Relaxed point defects in RbDy2CuS4 (Cmcm)

Each is one defect in a periodic cell, named by the atoms that it adds and removes. Nearby atoms may have rearranged, and its site needn't be the most stable one. Unless it was free, the lattice is the bulk crystal's, which may come from another functional.

Dy in place of one S atom (Cu10Dy21Rb10S39, charge +4, atomic moments summing to 0.5 μB), loosely relaxed in r2SCAN+rVV10:
80
Lattice="-9.8674 -6.8003 0 9.8674 -6.8003 0 0 0 13.6556" pbc="T T T"
S -5.877 -6.727 0.103
S -1.937 -6.689 0.096
S 1.943 -6.693 0.092
S 5.884 -6.728 0.1
S 0.004 -13.446 0.395
Dy -3.898 -8.571 0.94
Dy 0.002 -8.584 0.949
Dy 3.905 -8.571 0.94
Dy -2.16 -1.725 0.958
Dy 2.166 -1.722 0.959
S -3.96 -3.527 1.504
S 3.964 -3.526 1.506
S -1.964 -10.306 1.587
S 1.968 -10.306 1.586
S -7.892 -7.896 3.446
S 7.898 -7.902 3.444
Rb -5.929 -5.384 3.438
Rb -1.962 -5.365 3.404
Rb 1.967 -5.364 3.404
Rb 5.935 -5.386 3.44
Rb 0.002 -12.15 3.491
Cu -5.891 -9.115 3.471
Cu -1.969 -9.09 3.518
Cu 1.972 -9.09 3.517
Cu 5.893 -9.116 3.47
S -3.937 -7.862 3.513
S 0.002 -7.865 3.535
S 3.942 -7.862 3.511
Cu 0.006 -2.215 3.482
S 0.002 -3.624 5.318
S -1.967 -10.443 5.4
S 1.969 -10.44 5.4
S -3.993 -3.665 5.35
S 3.997 -3.664 5.351
Dy -2.039 -1.963 5.952
Dy 2.044 -1.963 5.954
Dy -3.926 -8.737 6.061
Dy 0.002 -8.729 6.08
Dy 3.933 -8.735 6.057
S 0.004 -13.585 6.546
S -5.958 -6.955 6.931
S 5.962 -6.953 6.932
S -1.979 -6.932 6.929
S 1.984 -6.933 6.93
Dy -1.943 -11.874 7.649
Dy 1.948 -11.873 7.65
Dy 0.002 -5.12 7.603
Dy -4.018 -5.131 7.678
Dy 4.023 -5.128 7.679
S -2.062 -3.447 8.251
S 2.067 -3.446 8.254
S -3.87 -10.23 8.402
S 0.004 -10.232 8.447
S 3.88 -10.226 8.394
Rb 0.001 -1.533 9.052
Rb -5.816 -8.329 10.177
Rb -1.941 -8.277 10.246
Rb 1.95 -8.274 10.246
Rb 5.822 -8.327 10.178
S -3.909 -5.752 10.337
S 0.003 -5.724 10.282
S 3.92 -5.747 10.339
Cu -1.956 -4.484 10.3
Cu 1.963 -4.483 10.302
Cu 0.006 -11.506 10.389
Cu -5.939 -4.615 10.355
Cu 5.966 -4.639 10.365
S -7.988 -6.043 10.496
S 8 -6.047 10.498
Dy 0.007 -0.895 11.783
S -3.952 -10.02 12.196
S 0.004 -10.033 12.232
S 3.962 -10.017 12.197
S -1.79 -2.999 12.175
S 1.801 -3 12.178
Dy 0.003 -5.007 12.745
Dy -3.93 -4.941 12.847
Dy 3.935 -4.939 12.851
Dy -2.035 -11.603 12.959
Dy 2.043 -11.601 12.958

Dy in place of one Rb atom (Cu10Dy21Rb9S40, charge +2), loosely relaxed in r2SCAN+rVV10:
80
Lattice="-9.8674 -6.8003 0 9.8674 -6.8003 0 0 0 13.6556" pbc="T T T"
S -5.89 -6.788 0.009
S -1.956 -6.805 0.016
S 1.965 -6.805 0.019
S 5.898 -6.789 0.008
Dy 0.005 -8.674 0.832
Dy -3.912 -8.641 0.833
Dy 3.92 -8.642 0.836
Dy -1.959 -1.769 0.791
Dy 1.969 -1.768 0.791
S -1.928 -10.444 1.517
S 1.932 -10.446 1.52
S -3.889 -3.459 1.503
S 3.896 -3.46 1.503
S 0.003 -3.443 1.526
Rb -5.773 -5.333 3.336
Rb 5.784 -5.335 3.334
Cu -1.921 -9.149 3.404
Cu 1.921 -9.149 3.403
Cu -5.92 -8.987 3.417
Cu 5.927 -8.987 3.418
S -3.885 -7.878 3.417
S 0.002 -7.862 3.413
S 3.891 -7.878 3.42
S -7.982 -7.56 3.447
S 7.994 -7.564 3.449
Rb -1.942 -5.353 3.379
Rb 1.947 -5.354 3.38
Cu 0.009 -2.108 3.421
Dy 0.005 -12.384 4.054
S -1.868 -10.568 5.221
S 1.876 -10.565 5.226
S -3.926 -3.528 5.294
S 0.003 -3.497 5.305
S 3.935 -3.529 5.292
Dy 0.004 -8.664 5.96
Dy -3.933 -8.641 5.959
Dy 3.943 -8.643 5.96
Dy -2.013 -1.863 5.998
Dy 2.022 -1.862 5.996
S 0.005 -13.515 6.585
S -5.877 -6.828 6.813
S -1.952 -6.844 6.799
S 1.961 -6.845 6.798
S 5.888 -6.829 6.817
Dy -2.005 -11.784 7.706
Dy 2.014 -11.784 7.708
Dy -3.926 -4.992 7.668
Dy 0.005 -4.974 7.667
Dy 3.933 -4.993 7.667
S -3.932 -10.07 8.271
S 0.006 -10.085 8.288
S 3.943 -10.069 8.273
S -1.96 -3.244 8.308
S 1.971 -3.242 8.306
Cu 0.01 -11.347 10.222
Rb -5.887 -8.263 10.238
Rb 5.897 -8.262 10.239
Rb -1.966 -8.244 10.233
Rb 1.974 -8.244 10.233
S -7.883 -5.792 10.224
S 7.9 -5.79 10.222
S -3.945 -5.736 10.237
S 0.004 -5.741 10.244
S 3.953 -5.735 10.236
Cu -5.932 -4.513 10.234
Cu -1.969 -4.519 10.24
Cu 1.977 -4.517 10.238
Cu 5.945 -4.519 10.229
Rb 0.005 -1.467 10.279
S 0.006 -10.065 12.144
S -3.937 -10.064 12.173
S 3.947 -10.06 12.176
S -1.963 -3.244 12.177
S 1.973 -3.242 12.176
Dy -1.967 -11.778 12.801
Dy 1.976 -11.778 12.803
Dy -3.93 -4.971 12.823
Dy 0.005 -4.969 12.833
Dy 3.936 -4.97 12.822
S 0.004 -13.588 13.635

Dy in place of one Cu atom (Cu9Dy21Rb10S40, charge +2), loosely relaxed in r2SCAN+rVV10:
80
Lattice="-9.8674 -6.8003 0 9.8674 -6.8003 0 0 0 13.6556" pbc="T T T"
S -1.962 -6.797 0.007
S 1.968 -6.799 0.009
S 0.004 -0.01 0.053
Dy -2.099 -1.78 0.639
Dy 2.103 -1.782 0.637
Dy -3.908 -8.634 0.845
Dy 3.914 -8.635 0.845
Dy 0.002 -8.643 0.854
S 0.001 -3.563 1.355
S -1.974 -10.365 1.488
S 1.976 -10.363 1.488
S -3.926 -3.531 1.457
S 3.928 -3.533 1.459
Rb 0.003 -12.073 3.413
Cu -5.852 -9.123 3.412
Cu -1.964 -9.09 3.413
Cu 1.964 -9.089 3.413
Cu 5.846 -9.118 3.415
S -3.929 -7.858 3.415
S 3.929 -7.854 3.414
S 0 -7.846 3.415
S -7.697 -7.745 3.416
S 7.702 -7.746 3.413
Rb -2.007 -5.395 3.412
Rb 2.007 -5.394 3.414
Rb -5.832 -5.28 3.412
Rb 5.841 -5.281 3.414
Dy 0.003 -2.166 3.415
S -1.974 -10.368 5.337
S 1.977 -10.368 5.337
S -3.925 -3.533 5.366
S 3.927 -3.537 5.37
S 0 -3.566 5.472
Dy -3.908 -8.638 5.984
Dy 0.003 -8.647 5.973
Dy 3.913 -8.637 5.982
Dy -2.097 -1.783 6.191
Dy 2.105 -1.783 6.19
S -1.963 -6.799 6.819
S 1.967 -6.798 6.818
S 0.004 -0.009 6.775
S -5.892 -6.785 6.851
S 5.896 -6.785 6.852
Dy -1.965 -11.74 7.689
Dy 1.969 -11.738 7.69
Dy 0.002 -5.073 7.735
Dy -3.946 -4.981 7.688
Dy 3.949 -4.981 7.69
S -3.953 -10.051 8.314
S 0.003 -10.034 8.321
S 3.96 -10.05 8.313
S -1.946 -3.277 8.359
S 1.952 -3.276 8.359
Cu 0.003 -11.318 10.242
Rb -5.91 -8.251 10.241
Rb -1.998 -8.276 10.242
Rb 2.004 -8.275 10.242
Rb 5.914 -8.252 10.242
S -7.89 -5.76 10.24
S -3.949 -5.772 10.241
S 0.004 -5.844 10.241
S 3.956 -5.774 10.241
S 7.896 -5.761 10.24
Cu -1.959 -4.583 10.243
Cu 1.969 -4.585 10.241
Cu -5.918 -4.516 10.242
Cu 5.926 -4.516 10.242
Rb 0.003 -1.433 10.241
S -1.946 -3.279 12.127
S 1.952 -3.277 12.124
S -3.953 -10.054 12.171
S 3.959 -10.054 12.171
S 0.004 -10.037 12.163
Dy 0.003 -5.073 12.748
Dy -1.964 -11.741 12.793
Dy 1.968 -11.741 12.793
Dy -3.946 -4.984 12.794
Dy 3.947 -4.981 12.794
S -5.893 -6.786 13.633
S 5.896 -6.783 13.63

Cu in place of one S atom (Cu11Dy20Rb10S39, charge +1), relaxed in r2SCAN+rVV10:
80
Lattice="-9.8674 -6.8003 0 9.8674 -6.8003 0 0 0 13.6556" pbc="T T T"
S -5.917 -6.791 0.003
S -1.967 -6.784 0.001
S 1.968 -6.788 0.003
S 5.918 -6.79 0.003
S 0 0.001 0.004
Dy 0.001 -8.635 0.619
Dy -3.954 -8.618 0.832
Dy 3.952 -8.618 0.831
Dy -1.974 -1.829 0.847
Dy 1.977 -1.827 0.847
S -1.935 -10.307 1.471
S 1.932 -10.309 1.472
S -3.954 -3.549 1.489
S 0.001 -3.549 1.485
S 3.952 -3.549 1.49
Rb -0.003 -12.136 3.411
Cu -2.157 -9.165 3.413
Cu 2.159 -9.168 3.41
Cu -5.934 -9.079 3.413
Cu 5.935 -9.082 3.412
Cu 0.001 -8.083 3.41
S -7.898 -7.839 3.412
S -3.967 -7.818 3.411
S 3.968 -7.823 3.412
S 7.898 -7.838 3.412
Rb -1.945 -5.368 3.41
Rb 1.948 -5.371 3.409
Rb -5.933 -5.348 3.412
Rb 5.933 -5.347 3.411
Cu -0.001 -2.279 3.412
S -1.936 -10.307 5.349
S 1.934 -10.309 5.349
S -3.955 -3.552 5.335
S 0.001 -3.555 5.335
S 3.953 -3.552 5.334
Dy -3.954 -8.615 5.992
Dy 3.953 -8.618 5.993
Dy -1.972 -1.832 5.976
Dy 1.976 -1.834 5.976
Dy 0.001 -8.638 6.203
S -9.864 -6.798 6.818
S -5.924 -6.79 6.819
S -1.962 -6.783 6.823
S 1.966 -6.787 6.82
S 5.92 -6.788 6.82
Dy -1.987 -11.802 7.669
Dy 1.989 -11.8 7.67
Dy -3.95 -4.958 7.677
Dy 3.945 -4.955 7.677
Dy 0.004 -4.936 7.684
S -3.931 -10.052 8.308
S 3.933 -10.049 8.309
S -1.978 -3.235 8.315
S 1.982 -3.23 8.316
S 0.002 -10.077 8.375
Cu 0.002 -11.416 10.24
Rb -5.9 -8.255 10.24
Rb 5.901 -8.257 10.24
Rb -1.988 -8.237 10.238
Rb 1.989 -8.236 10.238
S -7.877 -5.782 10.238
S 0.001 -5.753 10.238
S 7.879 -5.783 10.237
S -3.95 -5.745 10.241
S 3.949 -5.744 10.241
Cu -5.923 -4.511 10.241
Cu -1.971 -4.512 10.241
Cu 1.973 -4.508 10.241
Cu 5.926 -4.514 10.24
Rb 0.002 -1.452 10.241
S 0.002 -10.08 12.105
S -3.931 -10.053 12.172
S 3.933 -10.05 12.172
S -1.977 -3.238 12.167
S 1.981 -3.234 12.167
Dy -1.989 -11.805 12.808
Dy 1.99 -11.806 12.808
Dy -3.95 -4.956 12.804
Dy 3.945 -4.956 12.804
Dy 0.003 -4.941 12.795

Cu in place of one S atom (Cu11Dy20Rb10S39, charge +3), relaxed in r2SCAN+rVV10:
80
Lattice="-9.8674 -6.8003 0 9.8674 -6.8003 0 0 0 13.6556" pbc="T T T"
S 0.007 -13.582 0.046
S -5.918 -6.77 0.017
S 5.942 -6.762 0.017
S -1.965 -6.734 0.021
S 1.989 -6.729 0.021
Dy 0.023 -8.529 0.411
Dy -3.954 -8.562 0.835
Dy 3.985 -8.568 0.805
Dy -1.979 -1.847 0.847
Dy 1.992 -1.844 0.851
S 1.83 -10.186 1.51
S 0.004 -3.552 1.484
S -3.991 -3.545 1.484
S 4.004 -3.539 1.492
S -1.76 -10.154 1.567
Rb -0.006 -12.411 3.423
Cu 0.025 -9.576 3.365
Cu 2.406 -9.153 3.384
Cu -5.918 -9.1 3.419
Cu -2.365 -9.149 3.442
Cu 5.919 -9.1 3.408
S -7.87 -7.893 3.417
S 7.869 -7.894 3.412
S -4.026 -7.74 3.425
S 4.04 -7.726 3.401
Rb -1.94 -5.361 3.411
Rb 1.936 -5.363 3.414
Rb -5.995 -5.33 3.407
Rb 6.002 -5.319 3.414
Cu -0.001 -2.297 3.413
S 1.766 -10.162 5.247
S -1.834 -10.196 5.317
S -0.009 -3.557 5.339
S 3.985 -3.55 5.341
S -4.008 -3.544 5.331
Dy -3.98 -8.576 6.02
Dy 3.956 -8.562 5.992
Dy -1.992 -1.849 5.976
Dy 1.976 -1.85 5.98
Dy -0.023 -8.542 6.398
S -0.012 -13.585 6.785
S -5.943 -6.768 6.807
S 5.919 -6.772 6.811
S -1.984 -6.734 6.805
S 1.96 -6.739 6.801
Dy -1.988 -11.822 7.679
Dy 1.962 -11.825 7.672
Dy -3.975 -4.924 7.674
Dy -0.007 -4.876 7.706
Dy 3.956 -4.928 7.687
S -3.893 -10.043 8.307
S 3.866 -10.04 8.273
S -2.005 -3.21 8.321
S 1.993 -3.21 8.326
S -0.006 -10.083 8.413
Cu -0.001 -11.43 10.24
Rb -5.881 -8.254 10.248
Rb 5.878 -8.254 10.23
Rb -2.006 -8.198 10.243
Rb 2.003 -8.198 10.231
S -7.882 -5.786 10.23
S 7.88 -5.787 10.248
S -3.969 -5.714 10.233
S -0.001 -5.742 10.24
S 3.967 -5.714 10.248
Cu -5.949 -4.5 10.224
Cu -1.975 -4.503 10.24
Cu 1.974 -4.503 10.244
Rb -0.001 -1.46 10.239
Cu 5.948 -4.499 10.259
S 0.005 -10.087 12.064
S -3.863 -10.041 12.209
S 3.889 -10.044 12.176
S -1.994 -3.21 12.156
S 2.004 -3.21 12.161
Dy -1.962 -11.827 12.804
Dy 1.984 -11.823 12.798
Dy -3.96 -4.925 12.794
Dy 0.003 -4.874 12.774
Dy 3.974 -4.918 12.804

Cu in place of one S atom (Cu11Dy20Rb10S39, charge +2, atomic moments summing to 0.6 μB), loosely relaxed in r2SCAN+rVV10:
80
Lattice="-9.8674 -6.8003 0 9.8674 -6.8003 0 0 0 13.6556" pbc="T T T"
S 0.003 -13.577 0.024
S -5.93 -6.772 0.01
S 5.934 -6.771 0.01
S -1.971 -6.742 0.011
S 1.977 -6.744 0.013
Dy 0.003 -8.537 0.525
Dy -3.966 -8.58 0.824
Dy 3.973 -8.579 0.817
Dy -1.973 -1.832 0.849
Dy 1.979 -1.832 0.851
S -1.86 -10.223 1.508
S 1.866 -10.224 1.507
S -3.969 -3.544 1.489
S 0.001 -3.547 1.489
S 3.971 -3.542 1.494
Rb -0.001 -12.272 3.422
Cu -2.343 -9.165 3.427
Cu 0.016 -9.204 3.353
Cu 2.37 -9.168 3.416
Cu -5.943 -9.09 3.417
Cu 5.946 -9.092 3.41
S -7.888 -7.857 3.415
S 7.89 -7.858 3.414
S -4.029 -7.765 3.418
S 4.04 -7.758 3.413
Rb -1.903 -5.426 3.409
Rb 1.902 -5.427 3.41
Rb -5.972 -5.332 3.407
Rb 5.975 -5.328 3.41
Cu 0 -2.282 3.413
S -1.891 -10.251 5.329
S 1.875 -10.241 5.316
S -3.972 -3.551 5.329
S -0.003 -3.555 5.332
S 3.963 -3.552 5.333
Dy -3.975 -8.592 6.013
Dy 3.97 -8.586 6.008
Dy -1.977 -1.84 5.977
Dy 1.972 -1.839 5.978
Dy -0.007 -8.56 6.256
S -0.005 -13.581 6.807
S -5.933 -6.777 6.817
S -1.975 -6.753 6.81
S 1.968 -6.753 6.808
S 5.928 -6.778 6.82
Dy -1.991 -11.799 7.673
Dy 1.983 -11.799 7.669
Dy -3.957 -4.938 7.675
Dy -0.004 -4.902 7.694
Dy 3.953 -4.94 7.68
S -3.919 -10.041 8.312
S 3.914 -10.041 8.303
S -1.989 -3.221 8.323
S 1.987 -3.221 8.324
S -0.002 -10.066 8.373
Cu 0.001 -11.409 10.231
Rb -5.897 -8.245 10.241
Rb -1.999 -8.214 10.234
Rb 1.998 -8.214 10.231
Rb 5.897 -8.244 10.237
S -7.88 -5.771 10.239
S 7.88 -5.771 10.243
S -3.955 -5.733 10.238
S 0 -5.749 10.241
S 3.954 -5.733 10.243
Cu -5.929 -4.51 10.24
Cu -1.972 -4.509 10.242
Cu 1.973 -4.509 10.243
Cu 5.931 -4.509 10.249
Rb 0 -1.445 10.238
S 0.002 -10.072 12.09
S -3.907 -10.039 12.184
S 3.914 -10.039 12.177
S -1.987 -3.218 12.158
S 1.992 -3.217 12.16
Dy -1.981 -11.801 12.811
Dy 1.985 -11.799 12.808
Dy -3.956 -4.938 12.801
Dy 0.002 -4.895 12.783
Dy 3.958 -4.935 12.804

Cu in place of one Dy atom (Cu11Dy19Rb10S40, charge -2), relaxed in r2SCAN+rVV10:
80
Lattice="-9.8674 -6.8003 0 9.8674 -6.8003 0 0 0 13.6556" pbc="T T T"
Dy -3.802 -8.595 0.805
Dy 3.803 -8.589 0.804
Dy -2.009 -1.806 0.794
Dy 2.01 -1.805 0.793
S -1.986 -10.401 1.499
S 1.974 -10.389 1.494
S -3.995 -3.488 1.457
S -0.002 -3.509 1.458
S 3.995 -3.49 1.457
Cu -0.014 -9.351 1.84
Rb -1.979 -5.332 3.319
Rb 1.978 -5.331 3.32
Rb -0.001 -12.187 3.43
Cu -5.903 -9.069 3.407
Cu 5.902 -9.069 3.409
Cu 2 -9.045 3.449
S -7.886 -7.851 3.4
S 7.886 -7.851 3.399
S -3.947 -7.814 3.41
S 3.944 -7.815 3.412
Rb -5.925 -5.344 3.364
Rb 5.919 -5.348 3.375
Cu -0.001 -2.285 3.41
Cu -2.005 -9.051 3.453
S -0.002 -7.779 3.476
S -1.982 -10.366 5.339
S 1.977 -10.365 5.337
S -3.954 -3.561 5.323
S -0.001 -3.568 5.326
S 3.952 -3.559 5.324
Dy -0.001 -8.622 5.945
Dy -3.935 -8.629 5.958
Dy 3.936 -8.631 5.958
Dy -1.976 -1.833 5.953
Dy 1.977 -1.833 5.954
S -5.918 -6.808 6.804
S -1.984 -6.797 6.845
S 1.983 -6.8 6.842
S 5.917 -6.807 6.806
S 0.002 -0.008 6.806
Dy -1.968 -11.775 7.685
Dy 1.968 -11.774 7.684
Dy -3.959 -4.972 7.667
Dy 0 -4.978 7.671
Dy 3.955 -4.972 7.667
S 0.001 -10.057 8.308
S -3.939 -10.039 8.302
S 3.939 -10.039 8.303
S -1.978 -3.243 8.294
S 1.98 -3.242 8.294
Cu -0.003 -11.33 10.242
Rb -5.904 -8.256 10.249
S -7.885 -5.795 10.21
S 7.882 -5.798 10.211
S -3.956 -5.744 10.219
S 0.001 -5.734 10.233
S 3.956 -5.745 10.217
Cu -5.942 -4.52 10.23
Cu -1.982 -4.51 10.231
Cu 1.985 -4.51 10.23
Cu 5.941 -4.519 10.23
Rb 0 -1.462 10.243
Rb 5.903 -8.258 10.252
Rb -1.948 -8.236 10.282
Rb 1.948 -8.237 10.285
S -0.004 -10.084 12.141
S -3.914 -10.024 12.139
S 3.916 -10.026 12.141
S -1.96 -3.246 12.155
S 1.962 -3.247 12.155
Dy -1.93 -11.724 12.807
Dy 1.926 -11.725 12.807
Dy 3.962 -4.951 12.812
Dy -3.96 -4.95 12.813
Dy -0.003 -5.074 12.871
S -5.919 -6.79 13.641
S 5.924 -6.792 13.632
S -2.083 -6.687 13.613
S 2.076 -6.678 13.62
S -0.002 -0.013 13.64

Cu in place of one Dy atom (Cu11Dy19Rb10S40, charge -1, atomic moments summing to 0.9 μB), relaxed in r2SCAN+rVV10:
80
Lattice="-9.8674 -6.8003 0 9.8674 -6.8003 0 0 0 13.6556" pbc="T T T"
Dy -3.823 -8.567 0.776
Dy 3.822 -8.567 0.776
Dy -2.006 -1.81 0.793
Dy 2.008 -1.812 0.792
S -1.952 -10.388 1.497
S 1.943 -10.383 1.493
S -4.013 -3.484 1.458
S -0.001 -3.51 1.458
S 4.01 -3.486 1.459
Cu -0.006 -9.339 1.84
Rb -1.979 -5.313 3.318
Rb 1.977 -5.315 3.319
Cu -5.889 -9.057 3.404
Cu -1.999 -9.051 3.406
Cu 1.99 -9.054 3.403
Cu 5.885 -9.055 3.402
S -7.88 -7.858 3.399
S 7.878 -7.856 3.4
S -3.922 -7.813 3.409
S 3.916 -7.816 3.408
Rb -5.922 -5.347 3.375
Rb 5.917 -5.349 3.377
Cu -0.002 -2.283 3.41
Rb 0 -12.21 3.453
S -0.002 -7.801 3.481
S -1.971 -10.349 5.337
S 1.967 -10.349 5.337
S -3.96 -3.554 5.321
S -0.002 -3.567 5.327
S 3.956 -3.555 5.322
Dy -3.943 -8.624 5.976
Dy 0 -8.628 6.026
Dy 3.942 -8.625 5.977
Dy -1.979 -1.838 5.959
Dy 1.979 -1.838 5.958
S -5.92 -6.799 6.802
S -1.976 -6.799 6.838
S 1.975 -6.799 6.837
S 5.918 -6.799 6.803
S 0 -0.015 6.799
Dy -1.967 -11.785 7.675
Dy 1.964 -11.785 7.676
Dy -3.956 -4.967 7.668
Dy -0.001 -4.967 7.678
Dy 3.953 -4.967 7.669
S 0.001 -10.066 8.33
S -3.93 -10.043 8.303
S 3.931 -10.042 8.303
S -1.981 -3.24 8.297
S 1.982 -3.24 8.296
Rb -5.899 -8.26 10.248
Rb 5.899 -8.26 10.248
S -7.881 -5.807 10.205
S 7.882 -5.806 10.204
S -3.957 -5.742 10.22
S 0.001 -5.73 10.235
S 3.957 -5.742 10.22
Cu -5.943 -4.522 10.229
Cu -1.983 -4.51 10.234
Cu 1.985 -4.509 10.233
Cu 5.945 -4.524 10.228
Rb 0.001 -1.47 10.24
Cu 0.002 -11.356 10.257
Rb -1.945 -8.233 10.292
Rb 1.945 -8.233 10.293
S -3.908 -10.032 12.141
S 3.908 -10.032 12.142
S 0.001 -10.101 12.151
S -1.962 -3.245 12.157
S 1.963 -3.243 12.155
Dy -1.932 -11.756 12.777
Dy 1.93 -11.756 12.778
Dy -3.958 -4.944 12.81
Dy 3.955 -4.941 12.808
Dy 0.001 -5.068 12.866
S -5.92 -6.787 13.646
S 5.915 -6.786 13.644
S -2.077 -6.681 13.621
S 2.079 -6.678 13.628
S 0.001 -0.018 13.645
